Relaxed structures from a DFT study of B on Si's site at the Si core of the basal 90° Shockley partial in SiC (P63mc)

They can include metastable forms and reference structures, such as a clean host or a free molecule. Learned potentials proposed many of the starting structures, and made any amorphous part.

The defect in the dipole's cell (BC448Si447, net moment 1 μB), relaxed in r2SCAN:
896
Lattice="19.5527 -20.1928 -1.5565 17.7566 20.1928 1.5522 0 0 12.3107" pbc="T T T"
Si 8.974 -2.388 -0.185
C 8.89 -5.506 -0.063
C 17.568 -17.964 -0.008
Si 19.361 -17.342 -0.006
C 19.45 -15.449 -0.008
Si 15.928 -14.797 -0.007
Si 21.239 -14.824 -0.01
C 15.967 -12.907 -0.009
C 21.281 -12.921 -0.012
Si 14.199 -12.286 -0.006
Si 19.509 -12.289 -0.011
Si 24.851 -12.31 -0.02
C 14.202 -10.408 -0.01
C 19.52 -10.396 -0.011
C 24.865 -10.398 -0.015
Si 12.428 -9.796 -0.013
Si 17.741 -9.767 -0.01
Si 23.083 -9.756 -0.012
Si 28.432 -9.761 -0.016
C 12.412 -7.92 -0.019
C 17.721 -7.873 -0.01
C 23.076 -7.844 -0.01
C 28.442 -7.83 -0.01
Si 8.884 -7.356 -0.035
Si 14.17 -7.285 -0.012
Si 19.489 -7.241 -0.01
Si 24.857 -7.198 -0.01
Si 30.234 -7.205 -0.017
C 14.131 -5.407 -0.009
C 19.438 -5.35 -0.009
C 24.83 -5.285 -0.005
C 30.259 -5.286 -0.02
Si 10.645 -4.889 -0.019
Si 5.408 -4.813 -0.021
Si 15.875 -4.75 -0.007
Si 21.202 -4.706 -0.011
Si 32.078 -4.686 -0.011
Si 26.618 -4.617 0.029
C 10.653 -3.057 -0.009
C 5.489 -2.926 -0.018
C 15.776 -2.857 -0.001
C 21.09 -2.81 -0.013
C 32.157 -2.778 -0.013
Si 13.99 -2.255 0.002
Si 3.788 -2.238 0.012
Si 19.269 -2.198 -0.007
Si 24.644 -2.114 0.009
Si 30.371 -2.094 -0.021
C 13.787 -0.367 0.026
C 19.062 -0.312 -0.004
C 35.999 -0.302 0.003
C 26.565 -2.681 0.088
C 4.052 -0.345 0.072
Si 5.93 0.243 0.123
Si 11.992 0.228 0.07
Si 27.172 0.55 0.351
Si 9.406 0.203 1.201
C 8.071 -3.029 1.362
Si 25.084 0.541 1.398
C 8.967 2.095 1.413
C 20.225 -17.98 1.535
Si 22.035 -17.362 1.538
C 22.116 -15.466 1.53
C 16.8 -15.434 1.53
Si 23.917 -14.851 1.522
Si 18.577 -14.809 1.529
C 13.315 -12.905 1.529
C 18.62 -12.913 1.528
C 23.952 -12.939 1.521
Si 16.852 -12.284 1.528
Si 22.176 -12.296 1.526
C 11.549 -10.415 1.527
C 16.859 -10.4 1.527
C 22.19 -10.394 1.527
C 27.539 -10.408 1.522
Si 9.774 -9.812 1.523
Si 15.082 -9.781 1.527
Si 20.407 -9.762 1.528
Si 25.76 -9.755 1.524
C 9.765 -7.946 1.511
C 15.063 -7.896 1.526
C 20.392 -7.862 1.529
C 25.762 -7.831 1.528
Si 11.53 -7.328 1.526
Si 16.823 -7.258 1.528
Si 22.167 -7.225 1.529
Si 27.548 -7.188 1.533
C 6.256 -5.457 1.516
C 11.509 -5.466 1.529
C 16.773 -5.372 1.531
C 22.12 -5.33 1.53
C 27.556 -5.267 1.545
Si 8.03 -4.879 1.457
Si 13.242 -4.789 1.529
Si 18.527 -4.727 1.53
Si 23.893 -4.675 1.532
Si 29.382 -4.655 1.532
C 2.886 -2.871 1.542
C 13.168 -2.897 1.54
C 18.415 -2.833 1.532
C 23.78 -2.779 1.534
C 29.449 -2.756 1.535
Si 6.372 -2.359 1.526
Si 11.397 -2.312 1.525
Si 16.612 -2.217 1.54
Si 21.942 -2.174 1.531
Si 33.109 -2.172 1.531
C 21.702 -0.292 1.53
C 33.333 -0.279 1.516
Si 19.9 0.329 1.539
Si 35.149 0.341 1.534
Si 29.914 0.457 1.531
C 14.385 2.177 1.549
C 19.732 2.221 1.541
Si 5.179 2.796 1.545
Si 10.753 2.756 1.515
Si 16.157 2.821 1.544
Si 21.476 2.866 1.538
C 5.246 4.697 1.536
C 10.688 4.66 1.53
C 16.07 4.712 1.541
C 21.4 4.75 1.544
C 31.917 4.779 1.546
Si 7.055 5.308 1.508
Si 12.47 5.315 1.539
Si 17.84 5.355 1.541
Si 23.151 5.405 1.55
C 7.076 7.23 1.526
C 12.444 7.227 1.54
C 17.799 7.251 1.542
C 23.12 7.283 1.547
Si 10.654 7.854 1.537
Si 16.014 7.87 1.542
Si 21.344 7.887 1.544
C 10.658 9.773 1.541
C 16.007 9.765 1.544
C 21.329 9.765 1.542
C 26.646 9.771 1.539
Si 14.229 10.403 1.544
Si 19.559 10.396 1.543
Si 24.87 10.38 1.54
C 24.867 12.248 1.535
C 14.25 12.31 1.547
C 19.571 12.287 1.545
Si 16.04 12.931 1.547
Si 21.348 12.898 1.542
C 21.388 14.781 1.544
Si 27.659 -2.091 1.602
C 11.156 -0.422 1.592
C 1.34 -0.316 1.554
C 16.396 -0.331 1.557
Si 3.149 0.303 1.569
Si 14.573 0.284 1.582
C 3.349 2.194 1.552
C 24.936 2.39 1.555
Si 31.809 2.898 1.565
Si 26.702 3.003 1.615
C 26.667 4.851 1.571
Si 28.443 5.422 1.577
C 28.43 7.302 1.551
Si 26.658 7.906 1.55
C 16.094 14.826 1.551
Si 17.89 15.451 1.551
C 18 17.348 1.557
Si 16.251 17.996 1.555
C 28.158 -0.233 1.715
C 30.027 2.338 1.654
C 6.744 -0.523 1.759
C 8.277 -0.527 2.471
Si 8.808 -2.359 2.905
Si 8.883 -7.343 3.045
C 8.879 -5.481 3.02
Si 10.618 -4.834 3.049
Si 24.688 -2.12 3.042
C 24.431 -0.236 3
C 30.759 -0.245 3.038
Si 22.564 0.363 3.048
Si 7.941 2.719 2.972
C 7.953 4.642 3.026
C 17.565 -17.964 3.068
Si 19.359 -17.34 3.071
C 19.448 -15.448 3.068
Si 15.937 -14.788 3.067
Si 21.237 -14.823 3.067
C 15.971 -12.902 3.067
C 21.28 -12.921 3.065
Si 14.2 -12.288 3.065
Si 19.508 -12.289 3.067
Si 24.853 -12.312 3.058
C 14.204 -10.411 3.065
C 19.519 -10.396 3.067
C 24.866 -10.399 3.063
Si 12.431 -9.8 3.063
Si 17.74 -9.768 3.067
Si 23.084 -9.756 3.065
Si 28.432 -9.76 3.064
C 12.418 -7.93 3.059
C 17.72 -7.875 3.067
C 23.077 -7.845 3.067
C 28.441 -7.83 3.073
Si 14.173 -7.287 3.063
Si 19.488 -7.242 3.068
Si 24.859 -7.199 3.067
Si 30.234 -7.207 3.075
C 14.133 -5.408 3.064
C 19.436 -5.352 3.069
C 24.834 -5.287 3.067
C 30.261 -5.289 3.084
Si 5.409 -4.819 3.065
Si 15.874 -4.748 3.07
Si 21.2 -4.708 3.068
Si 32.084 -4.694 3.075
Si 26.623 -4.62 3.074
C 5.495 -2.941 3.073
C 10.575 -2.938 3.056
C 15.772 -2.854 3.076
C 21.083 -2.815 3.068
C 32.173 -2.795 3.081
C 26.578 -2.683 3.077
Si 3.784 -2.248 3.081
Si 13.981 -2.249 3.084
Si 19.266 -2.199 3.072
Si 30.397 -2.118 3.076
C 13.702 -0.366 3.139
C 3.97 -0.35 3.111
C 19.052 -0.315 3.071
C 35.994 -0.301 3.079
Si 5.764 0.24 3.147
Si 0.499 0.322 3.096
Si 17.251 0.311 3.084
Si 32.547 0.379 3.067
C 6.066 2.131 3.068
C 11.663 2.119 3.086
C 17.075 2.204 3.081
C 22.366 2.248 3.079
C 32.696 2.259 3.083
C 27.642 2.439 3.142
Si 13.455 2.782 3.089
Si 18.83 2.844 3.077
Si 24.085 2.934 3.095
Si 34.471 2.873 3.081
B 29.275 3.011 3.086
C 13.378 4.681 3.08
C 18.744 4.73 3.08
C 29.296 4.72 3.085
C 24.034 4.803 3.099
Si 9.758 5.279 3.064
Si 15.159 5.335 3.081
Si 20.504 5.374 3.081
Si 25.789 5.444 3.106
Si 31.032 5.397 3.082
C 9.758 7.208 3.075
C 15.123 7.239 3.081
C 20.464 7.263 3.082
C 25.77 7.31 3.091
Si 7.977 7.863 3.069
Si 13.334 7.86 3.081
Si 18.685 7.878 3.081
Si 23.997 7.903 3.085
Si 29.31 7.91 3.083
C 13.332 9.768 3.083
C 18.672 9.765 3.082
C 23.984 9.769 3.08
Si 11.553 10.419 3.081
Si 16.899 10.399 3.083
Si 22.213 10.39 3.081
C 11.568 12.344 3.085
C 16.918 12.298 3.085
C 22.217 12.27 3.08
Si 18.7 12.918 3.084
Si 23.991 12.866 3.074
Si 13.365 12.953 3.084
C 18.752 14.809 3.088
C 13.409 14.855 3.086
Si 20.538 15.427 3.085
Si 15.219 15.469 3.088
C 15.321 17.369 3.091
Si 18.909 17.98 3.096
Si 11.822 0.219 3.186
Si 27.82 0.636 3.342
Si 8.339 0.212 4.293
C 8.057 -3.008 4.496
Si 30.039 0.595 4.516
C 8.795 2.081 4.503
C 30.055 2.426 4.526
C 20.224 -17.978 4.609
Si 22.032 -17.359 4.612
C 22.116 -15.464 4.604
C 16.798 -15.434 4.607
Si 18.577 -14.81 4.607
Si 23.916 -14.849 4.597
C 13.322 -12.892 4.609
C 18.62 -12.914 4.606
C 23.952 -12.938 4.597
Si 16.852 -12.284 4.606
Si 22.176 -12.295 4.602
C 11.549 -10.416 4.602
C 16.858 -10.399 4.606
C 22.19 -10.394 4.604
C 27.538 -10.409 4.599
Si 9.774 -9.812 4.598
Si 15.082 -9.779 4.603
Si 20.408 -9.761 4.605
Si 25.76 -9.754 4.602
C 9.766 -7.947 4.584
C 15.062 -7.894 4.603
C 20.393 -7.86 4.606
C 25.761 -7.829 4.607
Si 11.528 -7.326 4.589
Si 16.823 -7.258 4.606
Si 22.17 -7.223 4.606
Si 27.544 -7.179 4.612
C 6.257 -5.463 4.597
C 11.508 -5.46 4.582
C 16.772 -5.372 4.608
C 22.127 -5.325 4.607
C 27.536 -5.243 4.623
Si 8.021 -4.87 4.556
Si 13.248 -4.8 4.603
Si 18.526 -4.727 4.608
Si 23.905 -4.668 4.604
Si 29.34 -4.61 4.611
C 2.889 -2.865 4.622
C 13.183 -2.919 4.612
C 18.413 -2.834 4.611
C 23.814 -2.765 4.595
C 29.341 -2.639 4.609
Si 11.415 -2.366 4.626
Si 6.376 -2.3 4.609
Si 16.613 -2.218 4.615
Si 21.954 -2.173 4.6
Si 33.124 -2.173 4.612
C 1.356 -0.317 4.643
C 16.409 -0.332 4.622
C 21.705 -0.293 4.577
C 33.349 -0.281 4.611
Si 14.598 0.286 4.639
Si 19.9 0.328 4.6
Si 35.154 0.34 4.62
Si 25.148 0.409 4.585
C 3.364 2.188 4.636
C 14.401 2.18 4.622
C 19.728 2.22 4.614
C 24.988 2.293 4.619
Si 10.684 2.684 4.598
Si 5.199 2.782 4.628
Si 16.165 2.824 4.62
Si 21.471 2.867 4.614
Si 31.842 2.936 4.602
C 10.655 4.619 4.61
C 5.254 4.687 4.616
C 16.074 4.714 4.619
C 21.397 4.751 4.619
C 26.666 4.838 4.648
C 31.929 4.802 4.621
Si 7.062 5.294 4.588
Si 12.453 5.295 4.616
Si 17.843 5.356 4.619
Si 23.145 5.417 4.625
Si 28.444 5.412 4.603
C 7.079 7.222 4.604
C 12.436 7.216 4.617
C 17.8 7.252 4.62
C 23.116 7.291 4.624
C 28.431 7.296 4.617
Si 10.652 7.854 4.614
Si 16.015 7.87 4.62
Si 21.341 7.89 4.621
Si 26.659 7.905 4.624
C 10.657 9.773 4.618
C 16.007 9.766 4.621
C 21.328 9.767 4.62
C 26.646 9.769 4.616
Si 14.23 10.405 4.621
Si 19.558 10.396 4.621
Si 24.871 10.381 4.617
C 14.25 12.313 4.623
C 19.571 12.287 4.623
C 24.868 12.253 4.612
Si 16.04 12.931 4.624
Si 21.347 12.897 4.62
C 16.093 14.827 4.626
C 21.388 14.779 4.622
Si 17.89 15.452 4.627
C 18 17.35 4.634
Si 16.249 17.996 4.632
Si 27.409 -2.063 4.662
C 6.593 -0.403 4.689
Si 3.177 0.298 4.668
Si 26.711 2.986 4.653
C 11.026 -0.535 4.836
C 26.987 -0.206 4.769
C 9.483 -0.555 5.513
Si 8.974 -2.388 5.97
C 17.567 -17.963 6.141
Si 19.361 -17.341 6.147
C 19.45 -15.449 6.146
Si 15.935 -14.794 6.146
Si 21.239 -14.824 6.145
C 15.968 -12.905 6.145
C 21.281 -12.921 6.142
Si 14.203 -12.277 6.144
Si 19.509 -12.288 6.144
Si 24.851 -12.31 6.136
C 14.204 -10.403 6.143
C 19.52 -10.396 6.144
C 24.865 -10.398 6.141
Si 12.427 -9.795 6.14
Si 17.74 -9.767 6.144
Si 23.083 -9.755 6.143
Si 28.433 -9.761 6.139
C 12.411 -7.919 6.136
C 17.72 -7.873 6.144
C 23.077 -7.843 6.145
C 28.442 -7.83 6.146
Si 8.884 -7.355 6.12
Si 14.17 -7.286 6.143
Si 19.489 -7.241 6.145
Si 24.859 -7.197 6.146
Si 30.235 -7.206 6.139
C 8.89 -5.505 6.092
C 14.13 -5.407 6.146
C 19.438 -5.351 6.146
C 24.833 -5.282 6.15
C 30.261 -5.288 6.136
Si 10.645 -4.889 6.136
Si 5.408 -4.813 6.134
Si 15.875 -4.75 6.148
Si 21.202 -4.706 6.145
Si 32.081 -4.688 6.146
C 10.653 -3.057 6.146
C 5.489 -2.926 6.137
C 21.089 -2.81 6.141
C 32.161 -2.78 6.142
Si 19.269 -2.198 6.147
Si 30.376 -2.108 6.129
C 19.062 -0.313 6.15
C 24.269 -0.257 6.088
C 30.641 -0.208 6.089
Si 22.51 0.355 6.119
Si 32.507 0.381 6.135
C 11.69 2.121 6.141
C 22.362 2.247 6.145
C 32.673 2.26 6.147
Si 7.952 2.722 6.091
Si 24.084 2.938 6.146
Si 29.265 2.957 6.148
C 7.957 4.645 6.125
Si 9.759 5.282 6.144
Si 7.977 7.863 6.146
Si 26.622 -4.613 6.182
C 15.775 -2.858 6.155
C 26.575 -2.67 6.234
Si 13.99 -2.255 6.157
Si 3.788 -2.238 6.167
Si 24.653 -2.116 6.159
C 13.787 -0.367 6.182
C 4.052 -0.346 6.228
C 36.005 -0.303 6.152
Si 11.992 0.228 6.226
Si 0.495 0.324 6.169
Si 17.246 0.311 6.164
C 6.097 2.14 6.184
C 17.073 2.203 6.161
C 27.515 2.369 6.23
Si 13.467 2.794 6.152
Si 18.831 2.841 6.156
Si 34.465 2.871 6.155
C 13.383 4.688 6.155
C 18.744 4.729 6.158
C 24.034 4.804 6.156
C 29.292 4.822 6.17
Si 15.162 5.338 6.156
Si 20.504 5.373 6.159
Si 25.79 5.444 6.177
Si 31.058 5.423 6.161
C 9.758 7.211 6.152
C 15.124 7.24 6.158
C 20.464 7.262 6.16
C 25.771 7.31 6.167
Si 13.335 7.859 6.155
Si 18.685 7.878 6.159
Si 23.997 7.903 6.162
Si 29.309 7.91 6.154
C 13.334 9.766 6.158
C 18.672 9.765 6.16
C 23.984 9.77 6.157
Si 11.555 10.414 6.158
Si 16.899 10.399 6.16
Si 22.212 10.39 6.158
C 11.574 12.333 6.163
C 16.918 12.299 6.162
C 22.217 12.27 6.158
Si 13.368 12.95 6.164
Si 18.7 12.919 6.162
Si 23.992 12.864 6.153
C 18.752 14.81 6.165
C 13.415 14.851 6.168
Si 20.539 15.43 6.164
Si 15.223 15.467 6.167
C 15.33 17.366 6.171
Si 18.911 17.98 6.176
Si 5.931 0.243 6.279
Si 27.192 0.561 6.528
Si 9.406 0.203 7.357
C 8.071 -3.029 7.518
Si 8.03 -4.878 7.612
Si 25.093 0.54 7.557
C 8.967 2.095 7.568
C 20.223 -17.979 7.69
Si 22.034 -17.362 7.693
C 22.116 -15.466 7.685
C 16.803 -15.431 7.685
Si 23.917 -14.851 7.677
Si 18.58 -14.808 7.684
C 13.325 -12.882 7.685
C 18.621 -12.912 7.683
C 23.952 -12.939 7.677
Si 16.854 -12.282 7.683
Si 22.176 -12.295 7.681
C 11.548 -10.412 7.682
C 16.859 -10.398 7.682
C 22.19 -10.394 7.682
C 27.539 -10.408 7.678
Si 9.773 -9.809 7.679
Si 15.082 -9.778 7.683
Si 20.407 -9.762 7.683
Si 25.76 -9.754 7.68
C 9.765 -7.944 7.667
C 15.063 -7.894 7.681
C 20.392 -7.861 7.684
C 25.762 -7.83 7.684
Si 11.53 -7.328 7.681
Si 16.824 -7.258 7.684
Si 22.167 -7.225 7.684
Si 27.549 -7.186 7.688
C 6.256 -5.456 7.671
C 11.509 -5.466 7.684
C 16.773 -5.372 7.686
C 22.121 -5.329 7.685
C 27.557 -5.263 7.699
Si 13.242 -4.789 7.684
Si 18.527 -4.726 7.686
Si 23.894 -4.674 7.686
Si 29.385 -4.653 7.689
C 2.886 -2.871 7.698
C 13.168 -2.897 7.696
C 18.415 -2.833 7.687
C 23.783 -2.778 7.684
C 29.456 -2.753 7.69
Si 6.372 -2.359 7.682
Si 11.396 -2.313 7.681
Si 16.612 -2.217 7.695
Si 21.945 -2.174 7.683
Si 33.116 -2.172 7.687
C 11.156 -0.422 7.747
C 1.34 -0.316 7.709
C 16.396 -0.331 7.712
C 21.709 -0.291 7.676
C 33.358 -0.279 7.664
Si 3.149 0.303 7.725
Si 14.573 0.284 7.737
Si 19.904 0.329 7.69
Si 35.159 0.34 7.684
Si 29.931 0.409 7.694
C 3.349 2.194 7.708
C 14.385 2.177 7.704
C 19.734 2.221 7.693
C 30.079 2.295 7.705
C 24.918 2.387 7.704
Si 5.179 2.796 7.7
Si 10.753 2.756 7.67
Si 16.158 2.821 7.699
Si 21.479 2.866 7.69
Si 31.85 2.898 7.701
C 5.246 4.697 7.691
C 10.688 4.66 7.686
C 16.07 4.712 7.697
C 21.401 4.749 7.698
C 31.919 4.781 7.701
C 26.665 4.852 7.73
Si 7.055 5.308 7.664
Si 12.47 5.315 7.694
Si 17.841 5.355 7.697
Si 23.152 5.404 7.704
Si 28.428 5.459 7.702
C 7.076 7.23 7.682
C 12.444 7.227 7.695
C 17.799 7.25 7.698
C 23.12 7.283 7.701
C 28.426 7.322 7.698
Si 10.654 7.854 7.693
Si 16.014 7.87 7.698
Si 21.344 7.887 7.699
Si 26.652 7.915 7.703
C 10.658 9.773 7.697
C 16.007 9.765 7.699
C 21.329 9.765 7.697
C 26.644 9.776 7.694
Si 14.229 10.403 7.699
Si 19.559 10.396 7.698
Si 24.868 10.382 7.695
C 14.251 12.31 7.702
C 19.571 12.287 7.7
C 24.866 12.25 7.69
Si 16.04 12.93 7.702
Si 21.347 12.898 7.697
C 16.094 14.825 7.705
C 21.388 14.781 7.699
Si 17.891 15.45 7.706
C 18.002 17.347 7.712
Si 16.253 17.996 7.71
Si 27.664 -2.086 7.759
Si 26.666 3.001 7.757
C 6.744 -0.523 7.914
C 28.163 -0.233 7.89
C 8.277 -0.527 8.627
Si 8.808 -2.359 9.061
C 24.418 -0.235 9.149
Si 7.94 2.718 9.127
C 17.564 -17.962 9.228
Si 19.357 -17.34 9.228
C 19.448 -15.448 9.224
Si 15.945 -14.781 9.225
Si 21.237 -14.823 9.223
C 15.976 -12.897 9.223
C 21.28 -12.92 9.22
Si 14.206 -12.279 9.226
Si 19.508 -12.288 9.223
Si 24.853 -12.312 9.213
C 14.206 -10.406 9.223
C 19.519 -10.396 9.222
C 24.866 -10.399 9.219
Si 12.43 -9.799 9.222
Si 17.74 -9.768 9.223
Si 23.083 -9.756 9.221
Si 28.432 -9.759 9.219
C 12.418 -7.929 9.215
C 17.72 -7.874 9.223
C 23.077 -7.844 9.222
C 28.441 -7.829 9.228
Si 8.883 -7.342 9.201
Si 14.173 -7.287 9.219
Si 19.489 -7.242 9.223
Si 24.858 -7.199 9.222
Si 30.234 -7.204 9.231
C 8.878 -5.481 9.175
C 14.134 -5.408 9.219
C 19.436 -5.352 9.225
C 24.833 -5.287 9.222
C 30.262 -5.286 9.24
Si 5.409 -4.819 9.221
Si 10.618 -4.833 9.204
Si 15.874 -4.748 9.225
Si 21.201 -4.707 9.223
Si 32.087 -4.694 9.231
Si 26.623 -4.618 9.228
C 5.494 -2.94 9.229
C 10.575 -2.938 9.211
C 15.772 -2.854 9.232
C 21.085 -2.814 9.222
C 32.181 -2.799 9.237
C 26.575 -2.685 9.229
Si 3.783 -2.248 9.237
Si 13.981 -2.249 9.24
Si 19.267 -2.199 9.226
Si 24.687 -2.117 9.196
Si 30.413 -2.106 9.23
C 19.055 -0.314 9.223
C 35.995 -0.3 9.236
C 30.819 -0.244 9.181
Si 17.253 0.311 9.238
Si 22.561 0.362 9.2
Si 32.561 0.367 9.217
C 6.066 2.131 9.223
C 11.664 2.119 9.241
C 17.076 2.204 9.235
C 22.36 2.247 9.234
C 32.704 2.258 9.236
Si 13.455 2.782 9.244
Si 18.832 2.843 9.232
Si 34.477 2.873 9.235
C 7.953 4.642 9.181
C 13.378 4.681 9.235
C 18.745 4.73 9.234
C 29.299 4.854 9.24
Si 9.758 5.279 9.22
Si 15.159 5.335 9.237
Si 20.505 5.373 9.236
Si 31.068 5.437 9.24
C 9.758 7.208 9.23
C 15.123 7.239 9.237
C 20.465 7.262 9.237
C 25.77 7.313 9.246
Si 7.977 7.863 9.225
Si 13.334 7.86 9.236
Si 18.685 7.878 9.236
Si 23.996 7.904 9.241
Si 29.309 7.917 9.239
C 13.332 9.768 9.238
C 18.672 9.765 9.237
C 23.983 9.77 9.235
Si 11.553 10.419 9.237
Si 16.899 10.399 9.238
Si 22.212 10.39 9.236
C 11.568 12.344 9.241
C 16.918 12.298 9.24
C 22.216 12.271 9.236
Si 18.7 12.918 9.24
Si 23.991 12.868 9.229
Si 13.366 12.952 9.24
C 18.752 14.808 9.243
C 13.411 14.853 9.242
Si 20.538 15.427 9.241
Si 15.221 15.468 9.244
C 15.326 17.367 9.246
C 13.702 -0.366 9.294
C 3.969 -0.35 9.267
Si 5.764 0.24 9.303
Si 11.822 0.219 9.342
Si 0.499 0.323 9.252
C 27.527 2.381 9.302
Si 24.076 2.931 9.254
Si 29.277 3.005 9.253
C 24.033 4.801 9.254
Si 25.785 5.448 9.263
Si 18.909 17.98 9.252
Si 27.878 0.573 9.598
Si 8.339 0.213 10.449
Si 29.968 0.552 10.638
C 9.766 -7.947 10.74
Si 11.528 -7.326 10.745
C 11.508 -5.46 10.737
Si 8.021 -4.87 10.712
C 8.057 -3.008 10.651
C 21.701 -0.291 10.731
Si 25.121 0.391 10.75
C 8.795 2.081 10.658
Si 7.062 5.294 10.743
C 20.223 -17.978 10.765
Si 22.032 -17.359 10.768
C 22.115 -15.464 10.76
C 16.799 -15.434 10.765
Si 18.577 -14.81 10.765
Si 23.916 -14.85 10.753
C 13.322 -12.892 10.763
C 18.62 -12.913 10.762
C 23.952 -12.938 10.752
Si 16.853 -12.283 10.764
Si 22.176 -12.295 10.758
C 11.549 -10.417 10.761
C 16.859 -10.398 10.763
C 22.19 -10.394 10.76
C 27.538 -10.409 10.754
Si 9.774 -9.812 10.755
Si 15.082 -9.779 10.763
Si 20.408 -9.761 10.761
Si 25.76 -9.753 10.758
C 15.062 -7.893 10.76
C 20.393 -7.86 10.762
C 25.761 -7.829 10.762
Si 16.823 -7.258 10.762
Si 22.17 -7.223 10.761
Si 27.544 -7.177 10.767
C 6.257 -5.463 10.753
C 16.773 -5.372 10.764
C 22.127 -5.324 10.762
C 27.535 -5.241 10.779
Si 13.248 -4.8 10.758
Si 18.527 -4.726 10.764
Si 23.904 -4.668 10.76
Si 29.339 -4.601 10.766
C 2.888 -2.865 10.778
C 13.183 -2.919 10.767
C 18.415 -2.833 10.766
C 23.813 -2.764 10.75
C 29.337 -2.624 10.764
Si 11.416 -2.366 10.781
Si 6.376 -2.3 10.765
Si 16.614 -2.218 10.77
Si 21.953 -2.171 10.755
Si 33.125 -2.17 10.769
Si 27.382 -2.062 10.825
C 6.593 -0.403 10.844
C 1.353 -0.316 10.8
C 16.411 -0.331 10.777
C 33.355 -0.279 10.772
Si 3.175 0.298 10.824
Si 14.599 0.286 10.794
Si 19.898 0.329 10.755
Si 35.152 0.341 10.778
C 3.362 2.189 10.791
C 14.401 2.18 10.777
C 19.727 2.22 10.771
C 24.963 2.286 10.785
C 30.135 2.397 10.791
Si 10.684 2.684 10.754
Si 5.199 2.782 10.784
Si 16.165 2.824 10.775
Si 21.47 2.866 10.772
Si 31.884 2.94 10.781
Si 26.673 2.979 10.831
C 10.655 4.619 10.765
C 5.253 4.687 10.771
C 16.074 4.714 10.774
C 21.397 4.751 10.775
C 26.663 4.836 10.804
C 31.938 4.81 10.777
Si 12.453 5.295 10.771
Si 17.843 5.356 10.774
Si 23.145 5.416 10.782
Si 28.427 5.447 10.792
C 7.079 7.222 10.759
C 12.436 7.216 10.773
C 17.801 7.251 10.775
C 23.116 7.29 10.779
C 28.426 7.315 10.78
Si 10.652 7.855 10.77
Si 16.015 7.87 10.775
Si 21.342 7.89 10.777
Si 26.653 7.914 10.783
C 10.657 9.774 10.774
C 16.007 9.766 10.776
C 21.328 9.767 10.775
C 26.644 9.774 10.771
Si 14.23 10.405 10.776
Si 19.558 10.396 10.776
Si 24.869 10.384 10.772
C 14.25 12.313 10.779
C 19.57 12.287 10.778
C 24.867 12.254 10.767
Si 16.04 12.931 10.779
Si 21.346 12.898 10.776
C 16.094 14.826 10.782
C 21.387 14.779 10.778
Si 17.891 15.452 10.783
C 18.001 17.35 10.789
Si 16.25 17.997 10.788
C 26.893 -0.232 10.946
C 11.026 -0.535 10.991
C 9.483 -0.555 11.668
Si 7.952 2.722 12.246
C 24.239 -0.26 12.255
C 30.633 -0.199 12.252
Si 0.492 0.324 12.328
Si 17.246 0.311 12.32
Si 22.495 0.353 12.283
Si 32.484 0.382 12.287
C 6.096 2.14 12.339
C 11.69 2.121 12.297
C 17.072 2.203 12.317
C 22.356 2.247 12.308
C 32.678 2.261 12.326
Si 13.467 2.794 12.307
Si 18.83 2.841 12.313
Si 24.08 2.937 12.313
Si 34.464 2.87 12.322
C 7.957 4.645 12.281
C 13.383 4.688 12.31
C 18.744 4.729 12.314
C 24.032 4.804 12.314
C 29.292 4.822 12.325
Si 9.759 5.282 12.299
Si 15.162 5.338 12.311
Si 20.504 5.373 12.315
Si 25.788 5.443 12.338
Si 31.059 5.422 12.321
C 9.758 7.211 12.307
C 15.124 7.24 12.313
C 20.464 7.262 12.315
C 25.771 7.31 12.323
Si 7.977 7.863 12.301
Si 13.335 7.859 12.311
Si 18.685 7.878 12.315
Si 23.997 7.903 12.318
Si 29.309 7.91 12.322
C 13.334 9.766 12.313
C 18.672 9.765 12.315
C 23.984 9.769 12.312
Si 11.555 10.415 12.314
Si 16.899 10.399 12.316
Si 22.212 10.389 12.314
C 11.574 12.334 12.318
C 16.918 12.299 12.318
C 22.217 12.27 12.313
Si 13.368 12.95 12.32
Si 18.7 12.919 12.317
Si 23.992 12.864 12.308
C 18.752 14.81 12.32
C 13.416 14.85 12.324
Si 20.538 15.43 12.319
Si 15.223 15.468 12.323
C 15.331 17.366 12.327
Si 18.91 17.981 12.332
C 27.517 2.359 12.378
Si 29.272 2.953 12.373
